Relaxed structures from a DFT study of interstitial O in amorphous In-Ga-Zn oxide (In:Ga:Zn = 10:1:1)

They can include metastable forms and reference structures, such as a clean host or a free molecule. Learned potentials proposed many of the starting structures, and made any amorphous part.

A periodic cell (Ga6In60O106Zn6, charge -2), relaxed in HSE06:
178
Lattice="13.3438 0 0 0 13.3438 0 0 0 13.3438" pbc="T T T"
O 6.028 1.003 0.197
O 3.327 1.748 0.179
In 8.392 6.998 0.179
In 11.967 1.506 0.33
O 0.434 2.605 0.296
O 4.198 6.005 0.384
O 6.36 9.395 0.366
O 9.238 8.979 0.51
Ga 11.112 9.31 0.476
In 3.4 3.954 0.635
O 6.934 5.58 0.582
O 4.067 11.918 0.656
O 8.156 12.214 0.678
O 1.252 10.663 0.848
O 11.492 11.119 0.821
O 12.821 5.118 1.04
In 6.689 3.041 1.173
O 10.753 2.894 1.303
Ga 1.777 8.928 1.321
O 3.572 8.921 1.666
In 5.063 10.398 1.677
In 9.982 12.509 1.707
In 4.759 0.26 1.769
O 11.617 8.171 1.806
Zn 0.32 3.634 1.896
In 11.221 6.053 1.858
O 11.979 0.105 2.123
In 5.322 5.997 2.089
In 13.242 11.693 2.071
O 5.145 3.92 2.256
O 2.193 4.253 2.349
O 9.137 6.83 2.296
O 6.247 1.479 2.828
In 9.344 8.814 2.847
O 6.001 12.054 2.826
O 9.498 10.856 2.931
O 9.197 0.597 3.025
O 3.231 0.994 2.986
O 7.962 3.619 3.024
O 1.388 8.202 3.028
In 9.82 2.611 3.089
O 0.138 2.516 3.44
O 10.572 4.726 3.468
In 1.68 5.995 3.605
O 6.673 6.308 3.602
O 3.812 6.616 3.556
O 5.518 9.16 3.641
O 12.594 10.398 3.562
O 3.574 11.031 3.574
O 12.911 6.183 3.657
In 12.716 8.311 3.815
In 3.332 8.874 3.8
O 0.733 12.668 3.789
In 7.428 13.332 3.843
In 2.35 2.734 3.92
In 8.603 5.468 3.904
In 12.467 0.753 4.169
In 6.187 3.033 4.243
In 2.792 12.851 4.361
In 12.427 4.153 4.533
Ga 6.499 7.889 4.505
O 10.718 8.51 4.456
Zn 10.617 10.803 4.465
O 8.093 8.722 4.661
In 5.493 11.027 4.678
O 11.074 2.317 4.75
O 4.247 3.63 4.873
O 1.309 4.306 4.973
O 11.557 12.345 5.238
In 0.06 11.192 5.423
O 7.062 1.359 5.509
In 4.138 5.737 5.48
O 7.221 12.004 5.502
O 2.614 1.499 5.628
O 2.234 6.572 5.685
O 4.455 12.57 5.707
O 7.346 4.052 5.784
O 8.912 6.343 5.816
O 0.159 9.049 5.751
O 3.189 9.392 5.792
Ga 9.498 8.276 5.878
O 5.725 7.135 6.011
O 13.026 1.174 6.231
O 9.675 10.313 6.219
O 1.784 12.11 6.214
O 12.319 4.724 6.5
Zn 0.924 5.29 6.707
O 5.6 10.218 6.702
In 3.858 2.794 6.825
In 8.291 2.329 6.892
In 1.924 8.233 6.917
In 11.363 2.025 7.004
In 7.069 5.708 6.992
In 5.953 13.274 6.995
In 1.395 0.653 7.126
In 3.482 11.09 7.074
O 9.804 0.626 7.184
In 7.788 10.639 7.151
In 10.641 12.047 7.199
O 4.65 4.758 7.259
In 10.538 5.57 7.32
O 10.574 7.719 7.281
O 9.986 3.487 7.441
In 12.285 8.77 7.479
O 12.481 10.978 7.45
O 5.432 1.821 7.698
O 0.306 7.187 7.761
In 5.468 8.481 7.823
O 7.655 8.701 7.936
O 2.576 1.951 8.327
O 3.522 7.682 8.257
O 2.015 10.017 8.3
O 7.046 12.133 8.43
O 4.322 12.471 8.447
O 1.905 5.028 8.465
O 8.602 5.654 8.528
O 6.129 6.625 8.703
O 9.652 11.082 8.822
O 7.752 2.684 8.857
In 4.069 5.827 9.049
O 1.191 12.947 8.994
O 12.12 1.834 9.067
O 11.573 5.495 9.176
In 0.34 10.989 9.286
In 0.31 6.078 9.532
In 5.756 2.767 9.554
In 7.925 7.43 9.601
O 12.46 9.179 9.559
O 4.944 9.595 9.622
Ga 8.338 4.211 9.678
In 3.14 0.254 9.795
In 2.116 3.376 9.851
In 11.563 3.561 9.989
O 4.073 3.973 9.983
In 2.939 9.067 9.977
Zn 8.57 12.106 10.004
In 5.648 11.676 10.073
In 10.551 9.738 10.254
O 12.15 12.125 10.28
In 13.198 0.613 10.357
O 0.266 4.076 10.43
O 1.707 7.413 10.545
O 9.715 7.866 10.492
O 6.767 4.351 10.594
O 4.798 1.309 10.662
O 9.733 4.364 10.826
O 1.74 1.517 10.893
Zn 10.779 6.33 10.957
O 4.494 6.721 11.049
O 7.389 13.16 10.983
O 1.347 10.269 11.078
O 6.927 10.338 11.136
O 3.769 12.06 11.081
O 12.657 6.457 11.479
In 0.161 8.477 11.603
O 9.654 11.085 11.601
O 7.187 7.275 11.679
In 5.623 8.77 11.714
O 11.66 3.049 12.045
In 5.821 5.438 12.085
O 3.605 9.107 12.092
O 11.771 9.426 12.142
In 11.479 12.011 12.23
Ga 4.798 1.751 12.4
In 2.812 6.821 12.366
O 13.181 0.134 12.484
In 0.027 4.549 12.493
O 2.126 4.78 12.463
In 2.779 11.024 12.592
In 8.043 0.524 12.77
Zn 1.585 1.338 12.835
O 5.212 3.521 12.835
In 9.875 3.769 12.917
In 8.003 10.514 12.903
O 10.316 0.264 13.074
O 8.219 2.582 13.2
O 10.106 5.836 13.209
O 1.243 7.845 13.324
